Relaxed crystal structures

Na2TiO3 (Cmc21), relaxed in HSE06:
{"group": "Cmc2_1", "cell": {"a": 10.682, "b": 6.298, "c": 5.252}, "sites": [["Na", "8b", 0.1666, 0.3396, 0], ["Ti", "4a", 0, 0.161, 0.52], ["O", "8b", 0.1367, 0.3025, 0.4441], ["O", "4a", 0, 0.1119, 0.8724]]}

Li2TiO3 (Cmc21), relaxed in HSE06:
{"group": "Cmc2_1", "cell": {"a": 9.495, "b": 5.562, "c": 5.031}, "sites": [["Li", "8b", 0.1736, 0.3398, 0], ["Ti", "4a", 0, 0.177, 0.4944], ["O", "8b", 0.1534, 0.3258, 0.3911], ["O", "4a", 0, 0.1414, 0.8664]]}

TiGe2O6 (C2), relaxed in HSE06:
{"group": "C2", "cell": {"a": 9.585, "b": 5.085, "c": 5.826, "beta": 88.29}, "sites": [["Ti", "2a", 0, 0.455, 0], ["Ge", "4c", 0.2603, 0.2784, 0.3365], ["O", "4c", 0.127, 0.2562, 0.1417], ["O", "4c", 0.086, 0.6622, 0.7899], ["O", "4c", 0.783, 0.108, 0.4111]]}

Na2TiO3 (C2/c), relaxed in HSE06:
{"group": "C2/c", "cell": {"a": 9.436, "b": 6.25, "c": 5.544, "beta": 101.47}, "sites": [["Na", "8f", 0.3352, 0.0838, 0.3731], ["Ti", "4e", 0, 0.0814, 0.25], ["O", "4e", 0, 0.3615, 0.25], ["O", "8f", 0.1345, -0.0369, 0.0722]]}

Na2TiO3 (Cc), relaxed in HSE06:
{"group": "Cc", "cell": {"a": 5.86, "b": 10.911, "c": 5.721, "beta": 103.3}, "sites": [["Ti", "4a", 0, 0.0785, 0], ["Na", "4a", -0.0127, 0.4105, -0.0122], ["Na", "4a", -0.0078, 0.7522, -0.0092], ["O", "4a", 0.3059, 0.0834, 0.0831], ["O", "4a", 0.8856, 0.2158, 0.084], ["O", "4a", 0.8975, 0.9453, 0.163]]}
